Relaxed structures: Mo(110) on V2C(110) (ζ-Fe2N structure)

The metal film is strained to fit the substrate, and the learned potential PET-MAD placed it. DFT then relaxed the substrate's upper half and the film's two nearest planes, with the rest of the film rigid.

The interface (24 C, 44 Mo and 48 V atoms), relaxed in r2SCAN+rVV10:
116
Lattice="0 4.994 0 -14.5712 0 0 0 0 29.1831" pbc="T T F"
V -14.273 0.359 5.5
V -6.988 0.359 5.5
V -10.632 2.138 5.5
V -3.346 2.138 5.5
C -13.554 3.677 5.989
C -6.268 3.677 5.989
C -9.911 3.813 5.989
C -2.626 3.813 5.989
V -8.106 2.959 6.362
V -0.82 2.959 6.362
V -11.749 4.532 6.363
V -4.463 4.532 6.363
V -9.254 0.386 7.074
V -1.968 0.386 7.074
C -11.069 1.248 7.144
C -7.427 1.249 7.144
C -3.784 1.248 7.144
C -0.141 1.249 7.144
V -12.897 2.11 7.074
V -5.611 2.11 7.074
V -10.301 2.918 7.968
V -3.015 2.918 7.968
V -13.944 4.572 7.967
V -6.658 4.572 7.967
V -11.441 0.382 8.883
V -4.155 0.382 8.883
V -7.798 2.115 8.883
V -0.512 2.115 8.883
V -12.499 2.876 9.702
V -5.213 2.876 9.702
V -8.856 4.615 9.702
V -1.571 4.615 9.702
C -14.334 3.745 9.756
C -10.691 3.745 9.756
C -7.048 3.745 9.756
C -3.406 3.745 9.756
C -8.19 1.227 10.65
C -4.537 1.247 10.648
V -13.666 0.382 10.702
V -6.365 0.364 10.698
C -0.906 1.237 10.673
C -11.845 1.279 10.653
V -10.016 2.12 10.695
V -2.727 2.123 10.697
V -7.417 2.839 11.505
V -0.145 2.884 11.549
V -3.774 4.607 11.528
V -11.073 4.655 11.497
V -8.66 0.366 12.418
V -5.023 2.036 12.427
V -12.326 2.188 12.406
V -1.356 0.487 12.487
V -9.721 2.865 13.216
C -7.894 3.68 13.248
C -4.232 3.675 13.247
C -11.537 3.843 13.214
V -2.358 2.906 13.336
C -0.556 3.768 13.274
V -6.054 4.518 13.258
V -13.344 4.732 13.341
V -3.553 0.316 14.192
C -5.429 1.109 14.205
C -9.082 1.249 14.228
V -7.254 2.041 14.25
V -10.919 0.451 14.252
C -12.667 1.348 14.303
V -14.487 2.202 14.427
C -1.842 1.415 14.562
V -4.662 2.747 14.947
V -11.789 3.009 14.922
V -1.01 4.682 14.941
V -8.375 4.513 14.959
Mo -5.687 0.385 16.199
Mo -9.482 2.043 16.188
Mo -3.043 0.734 16.747
Mo -12.299 1.519 16.837
Mo -6.932 2.674 16.85
Mo -13.607 3.825 16.751
Mo -0.376 1.115 16.918
Mo -1.74 3.352 16.859
Mo -10.844 4.349 16.871
Mo -4.364 3.128 17.177
Mo -8.204 4.934 17.176
Mo -12.918 0.25 19.104
Mo -10.297 0.736 19.119
Mo -2.303 2.077 19.142
Mo -14.242 2.516 19.122
Mo -11.595 2.971 19.075
Mo -0.995 4.782 19.105
Mo -7.597 1.224 19.186
Mo -4.972 1.609 19.158
Mo -8.967 3.43 19.184
Mo -6.291 3.938 19.211
Mo -3.626 4.378 19.204
Mo -5.632 0.264 21.421
Mo -2.983 0.718 21.421
Mo -0.333 1.172 21.421
Mo -12.255 1.626 21.421
Mo -9.606 2.08 21.421
Mo -6.957 2.534 21.421
Mo -4.307 2.988 21.421
Mo -1.658 3.442 21.421
Mo -13.58 3.896 21.421
Mo -10.931 4.35 21.421
Mo -8.281 4.804 21.421
Mo -12.918 0.264 23.643
Mo -10.268 0.718 23.643
Mo -7.619 1.172 23.643
Mo -4.97 1.626 23.643
Mo -2.32 2.08 23.643
Mo -14.242 2.534 23.643
Mo -11.593 2.988 23.643
Mo -8.944 3.442 23.643
Mo -6.294 3.896 23.643
Mo -3.645 4.35 23.643
Mo -0.996 4.804 23.643

The substrate's slab alone (24 C and 48 V atoms), relaxed in r2SCAN+rVV10:
72
Lattice="0 4.994 0 -14.5712 0 0 0 0 29.1831" pbc="T T F"
V -14.273 0.359 5.5
V -6.988 0.359 5.5
V -10.632 2.138 5.5
V -3.346 2.138 5.5
C -13.554 3.677 5.989
C -6.268 3.677 5.989
C -9.911 3.813 5.989
C -2.626 3.813 5.989
V -8.106 2.959 6.362
V -0.82 2.959 6.362
V -11.749 4.532 6.363
V -4.463 4.532 6.363
V -9.254 0.386 7.074
V -1.968 0.386 7.074
C -11.069 1.248 7.144
C -7.427 1.249 7.144
C -3.784 1.248 7.144
C -0.141 1.249 7.144
V -12.897 2.11 7.074
V -5.611 2.11 7.074
V -10.301 2.918 7.968
V -3.015 2.918 7.968
V -13.944 4.572 7.967
V -6.658 4.572 7.967
V -11.441 0.382 8.883
V -4.155 0.382 8.883
V -7.798 2.115 8.883
V -0.512 2.115 8.883
V -12.499 2.876 9.702
V -5.213 2.876 9.702
V -8.856 4.615 9.702
V -1.571 4.615 9.702
C -14.334 3.745 9.756
C -10.691 3.745 9.756
C -7.048 3.745 9.756
C -3.406 3.745 9.756
C -8.194 1.237 10.649
C -0.908 1.237 10.649
C -11.836 1.26 10.649
C -4.551 1.26 10.649
V -13.659 0.376 10.709
V -6.373 0.376 10.709
V -10.016 2.121 10.709
V -2.731 2.121 10.709
V -7.437 2.873 11.518
V -0.151 2.873 11.518
V -11.079 4.617 11.519
V -3.794 4.617 11.519
V -8.577 0.417 12.439
V -1.292 0.417 12.439
V -12.22 2.079 12.439
V -4.934 2.079 12.439
V -9.626 2.884 13.331
V -2.34 2.884 13.331
C -11.451 3.749 13.258
C -7.809 3.741 13.258
C -4.166 3.749 13.258
C -0.523 3.741 13.258
V -13.268 4.606 13.331
V -5.983 4.606 13.331
V -10.766 0.464 14.038
V -3.48 0.464 14.038
V -14.409 2.032 14.037
V -7.123 2.032 14.037
C -12.604 1.18 14.415
C -5.318 1.18 14.415
C -8.961 1.316 14.415
C -1.675 1.316 14.415
V -11.883 2.855 14.903
V -4.598 2.855 14.903
V -8.239 4.636 14.902
V -0.954 4.636 14.902

The strained film alone (44 Mo atoms), relaxed in r2SCAN+rVV10:
44
Lattice="0 4.994 0 -14.5712 0 0 0 0 29.1831" pbc="T T F"
Mo -2.475 0.199 17.114
Mo -14.397 0.653 17.114
Mo -11.748 1.107 17.114
Mo -9.098 1.561 17.114
Mo -6.449 2.015 17.114
Mo -3.8 2.469 17.114
Mo -1.15 2.923 17.114
Mo -13.072 3.377 17.114
Mo -10.423 3.831 17.114
Mo -7.774 4.285 17.114
Mo -5.125 4.739 17.114
Mo -9.763 0.194 19.311
Mo -7.114 0.648 19.311
Mo -4.465 1.102 19.311
Mo -1.815 1.556 19.311
Mo -13.737 2.01 19.311
Mo -11.088 2.464 19.311
Mo -8.439 2.918 19.311
Mo -5.789 3.372 19.311
Mo -3.14 3.826 19.311
Mo -0.491 4.28 19.311
Mo -12.413 4.734 19.311
Mo -2.476 0.196 21.571
Mo -14.398 0.65 21.571
Mo -11.749 1.104 21.571
Mo -9.1 1.558 21.571
Mo -6.45 2.012 21.571
Mo -3.801 2.466 21.571
Mo -1.152 2.92 21.571
Mo -13.074 3.374 21.571
Mo -10.424 3.828 21.571
Mo -7.775 4.282 21.571
Mo -5.126 4.736 21.571
Mo -9.762 0.196 23.794
Mo -7.113 0.65 23.794
Mo -4.463 1.104 23.794
Mo -1.814 1.558 23.794
Mo -13.736 2.012 23.794
Mo -11.087 2.466 23.794
Mo -8.437 2.92 23.794
Mo -5.788 3.374 23.794
Mo -3.139 3.828 23.794
Mo -0.489 4.282 23.794
Mo -12.411 4.736 23.794
